Relaxed structures from a DFT study of these cases:
- Si vacancy in NiSi2 (Fm-3m)
- Ni vacancy in NiSi2 (Fm-3m)
- interstitial Si in NiSi2 (Fm-3m)
- interstitial Ni in NiSi2 (Fm-3m)
- Si on Ni's site in NiSi2 (Fm-3m)
- Ni on Si's site in NiSi2 (Fm-3m)

They can include metastable forms and reference structures, such as a clean host or a free molecule. Learned potentials proposed many of the starting structures, and made any amorphous part.

A periodic cell (Ni64Si127), relaxed in r2SCAN:
191
Lattice="0 10.7726 10.7726 10.7726 0 10.7726 10.7726 10.7726 0" pbc="T T T"
Ni 5.394 5.394 0.002
Ni 8.072 8.072 0.002
Si 4.028 4.028 1.343
Si 6.733 6.733 1.348
Si 9.438 9.438 1.343
Ni 5.384 2.695 2.695
Ni 2.695 5.384 2.695
Ni 8.078 5.387 2.695
Ni 5.387 8.078 2.695
Ni 10.771 8.082 2.695
Ni 8.082 10.771 2.695
Si 12.119 12.119 3.935
Si 4.028 1.343 4.028
Si 1.343 4.028 4.028
Si 4.032 4.032 4.032
Si 6.729 4.037 4.037
Si 4.037 6.729 4.037
Si 6.733 6.733 4.041
Si 9.428 6.736 4.037
Si 6.736 9.428 4.037
Si 9.434 9.434 4.032
Si 12.123 9.438 4.028
Si 9.438 12.123 4.028
Ni 5.394 0.002 5.394
Ni 2.695 2.695 5.384
Ni 8.078 2.695 5.387
Ni 0.002 5.394 5.394
Ni 5.385 5.385 5.385
Ni 10.771 5.387 5.387
Ni 2.695 8.078 5.387
Ni 8.081 8.081 5.385
Ni 13.464 8.072 5.394
Ni 5.387 10.771 5.387
Ni 10.771 10.771 5.384
Ni 8.072 13.464 5.394
Si 6.733 1.348 6.733
Si 4.037 4.037 6.729
Si 6.733 4.041 6.733
Si 9.428 4.037 6.736
Si 1.348 6.733 6.733
Si 4.041 6.733 6.733
Si 6.733 6.733 6.733
Si 9.425 6.733 6.733
Si 12.118 6.733 6.733
Si 4.037 9.428 6.736
Si 6.733 9.425 6.733
Si 9.428 9.428 6.729
Si 12.116 9.427 6.725
Si 14.812 9.426 6.727
Si 6.733 12.118 6.733
Si 9.427 12.116 6.725
Si 12.119 12.119 6.695
Si 14.812 12.122 6.725
Si 9.426 14.812 6.727
Si 12.122 14.812 6.725
Ni 8.072 0.002 8.072
Ni 5.387 2.695 8.078
Ni 10.771 2.695 8.082
Ni 2.695 5.387 8.078
Ni 8.081 5.385 8.081
Ni 13.464 5.394 8.072
Ni 0.002 8.072 8.072
Ni 5.385 8.081 8.081
Ni 10.771 8.078 8.078
Ni 16.159 8.079 8.079
Ni 2.695 10.771 8.082
Ni 8.078 10.771 8.078
Ni 13.465 10.774 8.071
Ni 5.394 13.464 8.072
Ni 10.774 13.465 8.071
Ni 8.079 16.159 8.079
Si 9.438 1.343 9.438
Si 6.736 4.037 9.428
Si 9.434 4.032 9.434
Si 12.123 4.028 9.438
Si 4.037 6.736 9.428
Si 6.733 6.733 9.425
Si 9.428 6.729 9.428
Si 12.116 6.725 9.427
Si 14.812 6.727 9.426
Si 1.343 9.438 9.438
Si 4.032 9.434 9.434
Si 6.729 9.428 9.428
Si 9.424 9.424 9.424
Si 12.12 9.423 9.423
Si 14.812 9.427 9.427
Si 17.511 9.426 9.426
Si 4.028 12.123 9.438
Si 6.725 12.116 9.427
Si 9.423 12.12 9.423
Si 12.119 12.119 9.418
Si 14.815 12.119 9.423
Si 17.513 12.122 9.427
Si 6.727 14.812 9.426
Si 9.427 14.812 9.427
Si 12.119 14.815 9.423
Si 14.814 14.814 9.424
Si 9.426 17.511 9.426
Si 12.122 17.513 9.427
Ni 8.082 2.695 10.771
Ni 5.387 5.387 10.771
Ni 10.771 5.384 10.771
Ni 2.695 8.082 10.771
Ni 8.078 8.078 10.771
Ni 13.465 8.071 10.774
Ni 5.384 10.771 10.771
Ni 10.772 10.772 10.772
Ni 16.167 10.774 10.774
Ni 8.071 13.465 10.774
Ni 13.467 13.467 10.772
Ni 10.774 16.167 10.774
Si 12.119 3.935 12.119
Si 9.438 4.028 12.123
Si 6.733 6.733 12.118
Si 9.427 6.725 12.116
Si 12.119 6.695 12.119
Si 14.812 6.725 12.122
Si 4.028 9.438 12.123
Si 6.725 9.427 12.116
Si 9.423 9.423 12.12
Si 12.119 9.417 12.119
Si 14.815 9.423 12.119
Si 17.513 9.427 12.122
Si 3.935 12.119 12.119
Si 6.695 12.119 12.119
Si 9.418 12.119 12.119
Si 12.119 12.119 12.119
Si 14.821 12.119 12.119
Si 17.543 12.119 12.119
Si 20.303 12.119 12.119
Si 6.725 14.812 12.122
Si 9.423 14.815 12.119
Si 12.119 14.821 12.119
Si 14.815 14.815 12.12
Si 17.513 14.812 12.116
Si 9.427 17.513 12.122
Si 12.119 17.543 12.119
Si 14.812 17.513 12.116
Si 12.119 20.303 12.119
Ni 8.072 5.394 13.464
Ni 5.394 8.072 13.464
Ni 10.774 8.071 13.465
Ni 8.071 10.774 13.465
Ni 13.467 10.772 13.467
Ni 10.772 13.467 13.467
Ni 16.167 13.465 13.465
Ni 21.491 13.52 13.52
Ni 13.465 16.167 13.465
Ni 13.52 21.491 13.52
Si 9.426 6.727 14.812
Si 12.122 6.725 14.812
Si 6.727 9.426 14.812
Si 9.427 9.427 14.812
Si 12.119 9.423 14.815
Si 14.814 9.424 14.814
Si 6.725 12.122 14.812
Si 9.423 12.119 14.815
Si 12.119 12.119 14.821
Si 14.815 12.12 14.815
Si 17.513 12.116 14.812
Si 9.424 14.814 14.814
Si 12.12 14.815 14.815
Si 14.812 14.812 14.812
Si 17.511 14.812 14.812
Si 20.183 14.828 14.828
Si 12.116 17.513 14.812
Si 14.812 17.511 14.812
Si 17.506 17.506 14.812
Si 14.828 20.183 14.828
Ni 8.079 8.079 16.159
Ni 10.774 10.774 16.167
Ni 13.465 13.465 16.167
Ni 16.159 16.159 16.159
Si 9.426 9.426 17.511
Si 12.122 9.427 17.513
Si 9.427 12.122 17.513
Si 12.119 12.119 17.543
Si 14.812 12.116 17.513
Si 12.116 14.812 17.513
Si 14.812 14.812 17.511
Si 17.506 14.812 17.506
Si 14.812 17.506 17.506
Si 17.506 17.506 17.506
Si 20.199 17.506 17.506
Si 17.506 20.199 17.506
Si 14.828 14.828 20.183
Si 17.506 17.506 20.199
Si 20.183 20.183 20.183
Si 12.119 12.119 20.303
Ni 13.52 13.52 21.491
Ni 21.491 21.491 21.491

A periodic cell (Ni65Si127), relaxed in r2SCAN:
192
Lattice="0 10.7726 10.7726 10.7726 0 10.7726 10.7726 10.7726 0" pbc="T T T"
Ni 1.347 1.347 1.347
Si 4.046 4.046 1.336
Si 6.733 6.733 1.349
Si 9.42 9.42 1.336
Ni 5.369 2.689 2.689
Ni 2.689 5.369 2.689
Ni 8.078 5.387 2.693
Ni 5.387 8.078 2.693
Ni 10.777 8.097 2.689
Ni 8.097 10.777 2.689
Si 12.119 12.119 3.877
Si 4.046 1.336 4.046
Si 1.336 4.046 4.046
Si 4.033 4.033 4.033
Si 6.726 4.035 4.035
Si 4.035 6.726 4.035
Si 6.733 6.733 4.041
Si 9.43 6.74 4.035
Si 6.74 9.43 4.035
Si 9.433 9.433 4.033
Si 12.129 9.42 4.046
Si 9.42 12.129 4.046
Ni 2.689 2.689 5.369
Ni 8.078 2.693 5.387
Ni 5.385 5.385 5.385
Ni 10.773 5.387 5.387
Ni 2.693 8.078 5.387
Ni 8.081 8.081 5.385
Ni 5.387 10.773 5.387
Ni 10.777 10.777 5.369
Si 6.733 1.349 6.733
Si 4.035 4.035 6.726
Si 6.733 4.041 6.733
Si 9.43 4.035 6.74
Si 1.349 6.733 6.733
Si 4.041 6.733 6.733
Si 6.733 6.733 6.733
Si 9.425 6.733 6.733
Si 12.117 6.733 6.733
Si 4.035 9.43 6.74
Si 6.733 9.425 6.733
Si 9.43 9.43 6.726
Si 12.118 9.428 6.721
Si 14.814 9.425 6.732
Si 6.733 12.117 6.733
Si 9.428 12.118 6.721
Si 12.119 12.119 6.695
Si 14.81 12.121 6.721
Si 9.425 14.814 6.732
Si 12.121 14.81 6.721
Ni 5.387 2.693 8.078
Ni 10.777 2.689 8.097
Ni 2.693 5.387 8.078
Ni 8.081 5.385 8.081
Ni 5.385 8.081 8.081
Ni 10.773 8.078 8.078
Ni 2.689 10.777 8.097
Ni 8.078 10.773 8.078
Ni 13.465 10.773 8.071
Ni 10.773 13.465 8.071
Si 9.42 1.336 9.42
Si 6.74 4.035 9.43
Si 9.433 4.033 9.433
Si 12.129 4.046 9.42
Si 4.035 6.74 9.43
Si 6.733 6.733 9.425
Si 9.43 6.726 9.43
Si 12.118 6.721 9.428
Si 14.814 6.732 9.425
Si 1.336 9.42 9.42
Si 4.033 9.433 9.433
Si 6.726 9.43 9.43
Si 9.424 9.424 9.424
Si 12.121 9.424 9.424
Si 14.811 9.428 9.428
Si 17.507 9.425 9.425
Si 4.046 12.129 9.42
Si 6.721 12.118 9.428
Si 9.424 12.121 9.424
Si 12.119 12.119 9.416
Si 14.814 12.118 9.424
Si 17.517 12.121 9.428
Si 6.732 14.814 9.425
Si 9.428 14.811 9.428
Si 12.118 14.814 9.424
Si 14.814 14.814 9.424
Si 9.425 17.507 9.425
Si 12.121 17.517 9.428
Ni 8.097 2.689 10.777
Ni 5.387 5.387 10.773
Ni 10.777 5.369 10.777
Ni 2.689 8.097 10.777
Ni 8.078 8.078 10.773
Ni 13.465 8.071 10.773
Ni 5.369 10.777 10.777
Ni 10.772 10.772 10.772
Ni 16.167 10.773 10.773
Ni 8.071 13.465 10.773
Ni 13.466 13.466 10.772
Ni 10.773 16.167 10.773
Si 12.119 3.877 12.119
Si 9.42 4.046 12.129
Si 6.733 6.733 12.117
Si 9.428 6.721 12.118
Si 12.119 6.695 12.119
Si 14.81 6.721 12.121
Si 4.046 9.42 12.129
Si 6.721 9.428 12.118
Si 9.424 9.424 12.121
Si 12.119 9.416 12.119
Si 14.814 9.424 12.118
Si 17.517 9.428 12.121
Si 3.877 12.119 12.119
Si 6.695 12.119 12.119
Si 9.416 12.119 12.119
Si 12.119 12.119 12.119
Si 14.823 12.119 12.119
Si 17.543 12.119 12.119
Si 20.362 12.119 12.119
Si 6.721 14.81 12.121
Si 9.424 14.814 12.118
Si 12.119 14.823 12.119
Si 14.814 14.814 12.121
Si 17.517 14.81 12.118
Si 9.428 17.517 12.121
Si 12.119 17.543 12.119
Si 14.81 17.517 12.118
Si 12.119 20.362 12.119
Ni 10.773 8.071 13.465
Ni 8.071 10.773 13.465
Ni 13.466 10.772 13.466
Ni 10.772 13.466 13.466
Ni 16.167 13.465 13.465
Ni 13.465 16.167 13.465
Ni 18.837 16.174 13.469
Ni 16.174 18.837 13.469
Ni 21.451 13.56 13.56
Ni 13.56 21.451 13.56
Si 9.425 6.732 14.814
Si 12.121 6.721 14.81
Si 6.732 9.425 14.814
Si 9.428 9.428 14.811
Si 12.118 9.424 14.814
Si 14.814 9.424 14.814
Si 6.721 12.121 14.81
Si 9.424 12.118 14.814
Si 12.119 12.119 14.823
Si 14.814 12.121 14.814
Si 17.517 12.118 14.81
Si 9.424 14.814 14.814
Si 12.121 14.814 14.814
Si 14.811 14.811 14.811
Si 17.507 14.814 14.814
Si 20.165 14.846 14.846
Si 12.118 17.517 14.81
Si 14.814 17.507 14.814
Si 17.506 17.506 14.815
Si 14.846 20.165 14.846
Ni 10.773 10.773 16.167
Ni 13.465 13.465 16.167
Ni 18.837 13.469 16.174
Ni 16.16 16.16 16.16
Ni 21.542 16.174 16.174
Ni 13.469 18.837 16.174
Ni 18.851 18.851 16.16
Ni 16.174 21.542 16.174
Si 9.425 9.425 17.507
Si 12.121 9.428 17.517
Si 9.428 12.121 17.517
Si 12.119 12.119 17.543
Si 14.81 12.118 17.517
Si 12.118 14.81 17.517
Si 14.814 14.814 17.507
Si 17.506 14.815 17.506
Si 14.815 17.506 17.506
Si 17.506 17.506 17.506
Si 20.196 17.506 17.506
Si 17.506 20.196 17.506
Ni 16.174 13.469 18.837
Ni 13.469 16.174 18.837
Ni 21.542 18.837 18.837
Ni 18.837 21.542 18.837
Ni 18.851 16.16 18.851
Ni 16.16 18.851 18.851
Si 14.846 14.846 20.165
Si 17.506 17.506 20.196
Si 20.165 20.165 20.165
Si 12.119 12.119 20.362
Ni 13.56 13.56 21.451
Ni 16.174 16.174 21.542
Ni 18.837 18.837 21.542
Ni 21.451 21.451 21.451

A periodic cell (Ni63Si129), relaxed in r2SCAN:
192
Lattice="0 10.7726 10.7726 10.7726 0 10.7726 10.7726 10.7726 0" pbc="T T T"
Si 0 0 0
Ni 2.725 2.725 0
Ni 5.386 5.386 0
Ni 8.048 8.048 0
Si 1.408 1.408 1.408
Si 4.05 4.05 1.352
Si 6.723 6.723 1.352
Si 9.365 9.365 1.408
Ni 2.725 0 2.725
Ni 0 2.725 2.725
Ni 5.389 2.697 2.697
Ni 2.697 5.389 2.697
Ni 8.076 5.383 2.697
Ni 10.773 8.048 2.725
Ni 5.383 8.076 2.697
Ni 8.048 10.773 2.725
Si 4.05 1.352 4.05
Si 1.352 4.05 4.05
Si 4.041 4.041 4.041
Si 6.732 4.041 4.041
Si 4.041 6.732 4.041
Si 6.732 6.732 4.041
Si 9.421 6.723 4.05
Si 6.723 9.421 4.05
Si 9.423 9.423 4.052
Si 12.122 9.423 4.052
Si 9.423 12.122 4.052
Si 12.122 12.122 4.052
Ni 5.386 0 5.386
Ni 2.697 2.697 5.389
Ni 8.076 2.697 5.383
Ni 0 5.386 5.386
Ni 5.386 5.386 5.386
Ni 10.773 5.386 5.386
Ni 2.697 8.076 5.383
Ni 8.076 8.076 5.389
Ni 5.386 10.773 5.386
Ni 10.773 10.773 5.393
Si 6.723 1.352 6.723
Si 4.041 4.041 6.732
Si 6.732 4.041 6.732
Si 9.421 4.05 6.723
Si 1.352 6.723 6.723
Si 4.041 6.732 6.732
Si 6.732 6.732 6.732
Si 9.425 6.731 6.731
Si 12.12 6.731 6.731
Si 4.05 9.421 6.723
Si 6.731 9.425 6.731
Si 9.424 9.424 6.733
Si 12.122 9.424 6.733
Si 14.815 9.425 6.731
Si 6.731 12.12 6.731
Si 9.424 12.122 6.733
Si 12.122 12.122 6.733
Si 14.815 12.12 6.731
Si 9.425 14.815 6.731
Si 12.12 14.815 6.731
Ni 8.048 0 8.048
Ni 10.773 2.725 8.048
Ni 0 8.048 8.048
Ni 2.725 10.773 8.048
Ni 5.383 2.697 8.076
Ni 2.697 5.383 8.076
Ni 8.076 5.389 8.076
Ni 5.389 8.076 8.076
Ni 10.773 8.076 8.076
Ni 8.076 10.773 8.076
Ni 13.469 10.773 8.076
Ni 10.773 13.469 8.076
Si 9.365 1.408 9.365
Si 6.723 4.05 9.421
Si 9.423 4.052 9.423
Si 12.122 4.052 9.423
Si 4.05 6.723 9.421
Si 6.731 6.731 9.425
Si 9.424 6.733 9.424
Si 12.122 6.733 9.424
Si 14.815 6.731 9.425
Si 1.408 9.365 9.365
Si 4.052 9.423 9.423
Si 6.733 9.424 9.424
Si 9.425 9.425 9.425
Si 12.12 9.425 9.425
Si 14.812 9.424 9.424
Si 17.493 9.423 9.423
Si 4.052 12.122 9.423
Si 6.733 12.122 9.424
Si 9.425 12.12 9.425
Si 12.12 12.12 9.425
Si 14.812 12.122 9.424
Si 17.493 12.122 9.423
Si 6.731 14.815 9.425
Si 9.424 14.812 9.424
Si 12.122 14.812 9.424
Si 14.815 14.815 9.425
Si 9.423 17.493 9.423
Si 12.122 17.493 9.423
Ni 8.048 2.725 10.773
Ni 5.386 5.386 10.773
Ni 10.773 5.393 10.773
Ni 2.725 8.048 10.773
Ni 8.076 8.076 10.773
Ni 13.469 8.076 10.773
Ni 5.393 10.773 10.773
Ni 10.773 10.773 10.773
Ni 16.152 10.773 10.773
Ni 8.076 13.469 10.773
Ni 13.469 13.469 10.773
Ni 10.773 16.152 10.773
Si 9.423 4.052 12.122
Si 12.122 4.052 12.122
Si 6.731 6.731 12.12
Si 9.424 6.733 12.122
Si 12.122 6.733 12.122
Si 14.815 6.731 12.12
Si 4.052 9.423 12.122
Si 6.733 9.424 12.122
Si 9.425 9.425 12.12
Si 12.12 9.425 12.12
Si 14.812 9.424 12.122
Si 17.493 9.423 12.122
Si 4.052 12.122 12.122
Si 6.733 12.122 12.122
Si 9.425 12.12 12.12
Si 12.12 12.12 12.12
Si 14.812 12.122 12.122
Si 17.493 12.122 12.122
Si 6.731 14.815 12.12
Si 9.424 14.812 12.122
Si 12.122 14.812 12.122
Si 14.815 14.815 12.12
Si 17.496 14.822 12.125
Si 9.423 17.493 12.122
Si 12.122 17.493 12.122
Si 14.822 17.496 12.125
Si 20.137 12.181 12.181
Si 12.181 20.137 12.181
Ni 10.773 8.076 13.469
Ni 8.076 10.773 13.469
Ni 13.469 10.773 13.469
Ni 10.773 13.469 13.469
Ni 16.156 13.469 13.469
Ni 13.469 16.156 13.469
Ni 18.849 16.162 13.469
Ni 16.162 18.849 13.469
Si 9.425 6.731 14.815
Si 12.12 6.731 14.815
Si 6.731 9.425 14.815
Si 9.424 9.424 14.812
Si 12.122 9.424 14.812
Si 14.815 9.425 14.815
Si 6.731 12.12 14.815
Si 9.424 12.122 14.812
Si 12.122 12.122 14.812
Si 14.815 12.12 14.815
Si 17.496 12.125 14.822
Si 9.425 14.815 14.815
Si 12.12 14.815 14.815
Si 14.814 14.814 14.814
Si 17.505 14.813 14.813
Si 20.193 14.822 14.822
Si 12.125 17.496 14.822
Si 14.813 17.505 14.813
Si 17.504 17.504 14.814
Si 14.822 20.193 14.822
Ni 10.773 10.773 16.152
Ni 13.469 13.469 16.156
Ni 18.849 13.469 16.162
Ni 16.159 16.159 16.159
Ni 13.469 18.849 16.162
Ni 18.849 18.849 16.156
Si 9.423 9.423 17.493
Si 12.122 9.423 17.493
Si 9.423 12.122 17.493
Si 12.122 12.122 17.493
Si 14.822 12.125 17.496
Si 12.125 14.822 17.496
Si 14.813 14.813 17.505
Si 17.504 14.814 17.504
Si 14.814 17.504 17.504
Si 17.505 17.505 17.505
Si 20.193 17.496 17.496
Si 17.496 20.193 17.496
Ni 16.162 13.469 18.849
Ni 13.469 16.162 18.849
Ni 18.849 16.156 18.849
Ni 16.156 18.849 18.849
Si 12.181 12.181 20.137
Si 20.137 20.137 20.137
Si 14.822 14.822 20.193
Si 17.496 17.496 20.193
